Relaxed structures from a DFT study of (CH3)2NNH2 adsorbed on N/Ti-terminated TiN(100)

They can include metastable forms and reference structures, such as a clean host or a free molecule. Learned potentials proposed many of the starting structures, and made any amorphous part.

A slab (C2H8N50Ti48), relaxed in rev-vdW-DF2 with the first 48 atoms held:
108
Lattice="10.7848 0 0 -4.148 9.9552 0 0 0 25" pbc="T T F"
N 0.01 0 6
Ti 2.084 0.415 6
N 4.158 0.83 6
Ti 6.232 1.244 6
N 8.306 1.659 6
Ti -0.405 2.074 6
N 1.669 2.489 6
Ti 3.743 2.904 6
N 5.817 3.318 6
Ti 7.891 3.733 6
N -0.82 4.148 6
Ti 1.254 4.563 6
N 3.328 4.978 6
Ti 5.402 5.392 6
N 7.476 5.807 6
Ti -1.234 6.222 6
N 0.84 6.637 6
Ti 2.914 7.052 6
N 4.988 7.466 6
Ti 7.062 7.881 6
N -1.649 8.296 6
Ti 0.425 8.711 6
N 2.499 9.126 6
Ti 4.573 9.54 6
Ti 0.01 0 8.115
N 2.084 0.415 8.115
Ti 4.158 0.83 8.115
N 6.232 1.244 8.115
Ti 8.306 1.659 8.115
N -0.405 2.074 8.115
Ti 1.669 2.489 8.115
N 3.743 2.904 8.115
Ti 5.817 3.318 8.115
N 7.891 3.733 8.115
Ti -0.82 4.148 8.115
N 1.254 4.563 8.115
Ti 3.328 4.978 8.115
N 5.402 5.392 8.115
Ti 7.476 5.807 8.115
N -1.234 6.222 8.115
Ti 0.84 6.637 8.115
N 2.914 7.052 8.115
Ti 4.988 7.466 8.115
N 7.062 7.881 8.115
Ti -1.649 8.296 8.115
N 0.425 8.711 8.115
Ti 2.499 9.126 8.115
N 4.573 9.54 8.115
N 0.012 -0.001 10.24
Ti 2.083 0.402 10.218
N 4.158 0.829 10.245
Ti 6.233 1.258 10.219
N 8.304 1.661 10.239
Ti -0.41 2.067 10.219
N 1.669 2.488 10.24
Ti 3.745 2.925 10.23
N 5.813 3.322 10.245
Ti 7.88 3.729 10.22
N -0.82 4.148 10.236
Ti 1.267 4.583 10.223
N 3.327 4.979 10.25
Ti 5.382 5.382 10.233
N 7.476 5.808 10.246
Ti -1.214 6.233 10.234
N 0.842 6.636 10.245
Ti 2.9 7.032 10.229
N 4.987 7.466 10.24
Ti 7.073 7.887 10.218
N -1.644 8.293 10.245
Ti 0.424 8.689 10.233
N 2.499 9.126 10.24
Ti 4.578 9.55 10.218
Ti 0.012 0.002 12.235
Ti 4.157 0.833 12.235
Ti 8.306 1.661 12.235
Ti 1.667 2.475 12.223
Ti 5.814 3.322 12.244
Ti -0.829 4.142 12.218
Ti 7.476 5.807 12.237
Ti 5.004 7.478 12.221
Ti -1.646 8.295 12.242
Ti 2.5 9.142 12.223
N 1.24 4.54 12.328
Ti 3.308 4.965 12.304
Ti 0.852 6.626 12.305
N 2.929 7.08 12.344
N 2.085 0.412 12.389
N 6.232 1.247 12.391
N -0.405 2.074 12.393
N 3.736 2.895 12.402
N 7.888 3.735 12.391
N 5.403 5.402 12.409
N -1.236 6.214 12.407
N 7.064 7.883 12.389
N 0.432 8.717 12.403
N 4.575 9.544 12.39
H 3.38 6.434 14.508
N 2.745 5.635 14.637
H 0.612 4.261 14.707
N 1.399 6.204 14.679
H 2.068 8.167 15.059
H -0.524 5.558 15.205
C 0.511 5.197 15.272
C 1.379 7.43 15.495
H 0.364 7.852 15.47
H 2.958 5.21 15.556
H 0.769 5.015 16.335
H 1.673 7.224 16.543

A slab (C2H8N50Ti48), relaxed in rev-vdW-DF2 with the first 48 atoms held:
108
Lattice="10.7848 0 0 -4.148 9.9552 0 0 0 25" pbc="T T F"
N 0.01 0 6
Ti 2.084 0.415 6
N 4.158 0.83 6
Ti 6.232 1.244 6
N 8.306 1.659 6
Ti -0.405 2.074 6
N 1.669 2.489 6
Ti 3.743 2.904 6
N 5.817 3.318 6
Ti 7.891 3.733 6
N -0.82 4.148 6
Ti 1.254 4.563 6
N 3.328 4.978 6
Ti 5.402 5.392 6
N 7.476 5.807 6
Ti -1.234 6.222 6
N 0.84 6.637 6
Ti 2.914 7.052 6
N 4.988 7.466 6
Ti 7.062 7.881 6
N -1.649 8.296 6
Ti 0.425 8.711 6
N 2.499 9.126 6
Ti 4.573 9.54 6
Ti 0.01 0 8.115
N 2.084 0.415 8.115
Ti 4.158 0.83 8.115
N 6.232 1.244 8.115
Ti 8.306 1.659 8.115
N -0.405 2.074 8.115
Ti 1.669 2.489 8.115
N 3.743 2.904 8.115
Ti 5.817 3.318 8.115
N 7.891 3.733 8.115
Ti -0.82 4.148 8.115
N 1.254 4.563 8.115
Ti 3.328 4.978 8.115
N 5.402 5.392 8.115
Ti 7.476 5.807 8.115
N -1.234 6.222 8.115
Ti 0.84 6.637 8.115
N 2.914 7.052 8.115
Ti 4.988 7.466 8.115
N 7.062 7.881 8.115
Ti -1.649 8.296 8.115
N 0.425 8.711 8.115
Ti 2.499 9.126 8.115
N 4.573 9.54 8.115
N 0.01 0 10.24
Ti 2.081 0.411 10.221
N 4.158 0.83 10.241
Ti 6.231 1.267 10.232
N 8.304 1.66 10.242
Ti -0.409 2.069 10.218
N 1.672 2.49 10.243
Ti 3.764 2.912 10.233
N 5.816 3.319 10.25
Ti 7.869 3.725 10.232
N -0.823 4.146 10.242
Ti 1.26 4.567 10.22
N 3.33 4.977 10.236
Ti 5.403 5.37 10.233
N 7.476 5.807 10.241
Ti -1.23 6.225 10.22
N 0.84 6.636 10.24
Ti 2.912 7.045 10.22
N 4.988 7.463 10.243
Ti 7.064 7.886 10.221
N -1.649 8.296 10.241
Ti 0.424 8.706 10.22
N 2.499 9.129 10.242
Ti 4.575 9.546 10.218
Ti 0.011 -0.001 12.236
Ti 4.157 0.823 12.23
Ti 8.312 1.655 12.233
Ti 1.662 2.484 12.231
Ti -0.815 4.149 12.231
Ti 3.32 4.983 12.227
Ti 7.482 5.811 12.23
Ti 0.838 6.638 12.236
Ti 4.989 7.475 12.231
Ti -1.649 8.296 12.235
Ti 2.5 9.121 12.231
Ti 5.817 3.318 12.339
N 2.084 0.414 12.389
N 6.234 1.234 12.383
N -0.404 2.074 12.389
N 3.731 2.898 12.389
N 7.901 3.735 12.383
N 1.253 4.562 12.39
N 5.403 5.406 12.389
N -1.234 6.221 12.39
N 2.914 7.053 12.39
N 7.062 7.882 12.389
N 0.426 8.711 12.39
N 4.573 9.539 12.389
N 5.658 3.422 14.748
H 3.689 3.752 14.733
H 4.597 5.114 14.734
H 4.584 1.619 14.962
H 6.911 5.105 14.965
H 6.357 1.466 15.088
H 7.732 3.527 15.089
N 4.491 4.2 15.204
C 5.497 2.09 15.359
C 6.825 4.081 15.36
H 5.403 2.179 16.455
H 6.707 4.132 16.456

A slab (C2H8N50Ti48), relaxed in rev-vdW-DF2 with the first 48 atoms held:
108
Lattice="10.7848 0 0 -4.148 9.9552 0 0 0 25" pbc="T T F"
N 0.01 0 6
Ti 2.084 0.415 6
N 4.158 0.83 6
Ti 6.232 1.244 6
N 8.306 1.659 6
Ti -0.405 2.074 6
N 1.669 2.489 6
Ti 3.743 2.904 6
N 5.817 3.318 6
Ti 7.891 3.733 6
N -0.82 4.148 6
Ti 1.254 4.563 6
N 3.328 4.978 6
Ti 5.402 5.392 6
N 7.476 5.807 6
Ti -1.234 6.222 6
N 0.84 6.637 6
Ti 2.914 7.052 6
N 4.988 7.466 6
Ti 7.062 7.881 6
N -1.649 8.296 6
Ti 0.425 8.711 6
N 2.499 9.126 6
Ti 4.573 9.54 6
Ti 0.01 0 8.115
N 2.084 0.415 8.115
Ti 4.158 0.83 8.115
N 6.232 1.244 8.115
Ti 8.306 1.659 8.115
N -0.405 2.074 8.115
Ti 1.669 2.489 8.115
N 3.743 2.904 8.115
Ti 5.817 3.318 8.115
N 7.891 3.733 8.115
Ti -0.82 4.148 8.115
N 1.254 4.563 8.115
Ti 3.328 4.978 8.115
N 5.402 5.392 8.115
Ti 7.476 5.807 8.115
N -1.234 6.222 8.115
Ti 0.84 6.637 8.115
N 2.914 7.052 8.115
Ti 4.988 7.466 8.115
N 7.062 7.881 8.115
Ti -1.649 8.296 8.115
N 0.425 8.711 8.115
Ti 2.499 9.126 8.115
N 4.573 9.54 8.115
Ti 2.082 0.392 10.233
N 4.158 0.829 10.24
Ti 6.238 1.253 10.218
N 8.309 1.658 10.239
Ti -0.404 2.062 10.219
N 1.669 2.489 10.246
Ti 3.743 2.916 10.218
N 5.816 3.32 10.239
Ti 7.886 3.726 10.219
N -0.819 4.148 10.236
Ti 1.256 4.585 10.233
N 3.324 4.981 10.245
Ti 5.391 5.387 10.217
N 7.476 5.807 10.239
Ti -1.221 6.242 10.223
N 0.838 6.638 10.245
Ti 2.894 7.042 10.233
N 4.987 7.466 10.245
Ti 7.08 7.891 10.23
N -1.648 8.295 10.25
Ti 0.412 8.691 10.229
N 2.499 9.126 10.241
Ti 4.585 9.546 10.219
N -4.133 9.953 10.245
Ti 4.162 0.849 12.221
Ti 8.308 1.66 12.235
Ti 1.669 2.488 12.237
Ti 5.818 3.321 12.235
Ti -0.822 4.137 12.218
Ti 3.327 4.98 12.242
Ti 7.464 5.8 12.223
Ti 4.991 7.467 12.235
Ti 2.513 9.133 12.223
Ti -4.134 9.954 12.244
N -1.25 6.2 12.328
Ti 0.824 6.644 12.305
Ti -1.653 8.272 12.304
N 0.445 8.736 12.344
N 2.092 0.419 12.409
N 6.234 1.248 12.389
N -0.403 2.072 12.391
N 3.743 2.906 12.389
N 7.891 3.732 12.393
N 1.247 4.558 12.407
N 5.399 5.392 12.389
N 2.916 7.06 12.403
N 7.056 7.872 12.402
N 4.575 9.541 12.391
H -0.332 8.905 14.51
N -0.825 8.011 14.635
H -1.266 5.511 14.706
N 0.221 6.989 14.68
H 1.774 8.363 15.059
H 0.369 4.968 15.211
C -0.366 5.782 15.274
H 2.137 6.671 15.479
C 1.357 7.445 15.498
H -1.304 8.04 15.551
H -0.638 5.951 16.336
H 1.051 7.642 16.544

A slab (C2H8N50Ti48), relaxed in rev-vdW-DF2 with the first 48 atoms held:
108
Lattice="10.7848 0 0 -4.148 9.9552 0 0 0 25" pbc="T T F"
N 0.01 0 6
Ti 2.084 0.415 6
N 4.158 0.83 6
Ti 6.232 1.244 6
N 8.306 1.659 6
Ti -0.405 2.074 6
N 1.669 2.489 6
Ti 3.743 2.904 6
N 5.817 3.318 6
Ti 7.891 3.733 6
N -0.82 4.148 6
Ti 1.254 4.563 6
N 3.328 4.978 6
Ti 5.402 5.392 6
N 7.476 5.807 6
Ti -1.234 6.222 6
N 0.84 6.637 6
Ti 2.914 7.052 6
N 4.988 7.466 6
Ti 7.062 7.881 6
N -1.649 8.296 6
Ti 0.425 8.711 6
N 2.499 9.126 6
Ti 4.573 9.54 6
Ti 0.01 0 8.115
N 2.084 0.415 8.115
Ti 4.158 0.83 8.115
N 6.232 1.244 8.115
Ti 8.306 1.659 8.115
N -0.405 2.074 8.115
Ti 1.669 2.489 8.115
N 3.743 2.904 8.115
Ti 5.817 3.318 8.115
N 7.891 3.733 8.115
Ti -0.82 4.148 8.115
N 1.254 4.563 8.115
Ti 3.328 4.978 8.115
N 5.402 5.392 8.115
Ti 7.476 5.807 8.115
N -1.234 6.222 8.115
Ti 0.84 6.637 8.115
N 2.914 7.052 8.115
Ti 4.988 7.466 8.115
N 7.062 7.881 8.115
Ti -1.649 8.296 8.115
N 0.425 8.711 8.115
Ti 2.499 9.126 8.115
N 4.573 9.54 8.115
Ti 2.083 0.393 10.233
N 4.158 0.83 10.241
Ti 6.237 1.254 10.218
N 8.308 1.659 10.239
Ti -0.405 2.062 10.217
N 1.669 2.489 10.245
Ti 3.744 2.917 10.219
N 5.815 3.321 10.239
Ti 7.886 3.726 10.219
N -0.819 4.147 10.24
Ti 1.256 4.584 10.23
N 3.324 4.981 10.245
Ti 5.391 5.388 10.219
N 7.476 5.808 10.235
Ti -1.222 6.242 10.223
N 0.838 6.638 10.25
Ti 2.893 7.042 10.233
N 4.987 7.467 10.246
Ti 7.082 7.892 10.233
N -1.647 8.295 10.245
Ti 0.411 8.691 10.229
N 2.499 9.125 10.24
Ti 4.585 9.546 10.218
N -4.133 9.952 10.245
Ti 0.013 -0.001 12.242
Ti 4.159 0.846 12.223
Ti 8.308 1.661 12.235
Ti 1.668 2.492 12.235
Ti 5.817 3.32 12.235
Ti -0.822 4.134 12.223
Ti 3.326 4.981 12.244
Ti 7.467 5.801 12.218
Ti 4.987 7.466 12.237
Ti 2.515 9.137 12.221
N -1.249 6.199 12.328
Ti 0.819 6.624 12.305
Ti -1.637 8.285 12.305
N 0.44 8.739 12.344
N 2.091 0.421 12.403
N 6.234 1.248 12.39
N -0.404 2.071 12.389
N 3.743 2.906 12.391
N 7.891 3.733 12.393
N 1.248 4.554 12.402
N 5.399 5.394 12.391
N 2.914 7.061 12.409
N 7.059 7.873 12.407
N 4.575 9.542 12.389
H 0.891 8.093 14.506
N 0.257 7.294 14.636
H -1.875 5.919 14.705
N -1.09 7.863 14.679
H -0.424 9.827 15.057
H 7.773 7.215 15.207
C -1.976 6.854 15.272
C -1.11 9.088 15.495
H -2.125 9.508 15.475
H 0.47 6.868 15.554
H -1.716 6.671 16.335
H -0.811 8.882 16.542
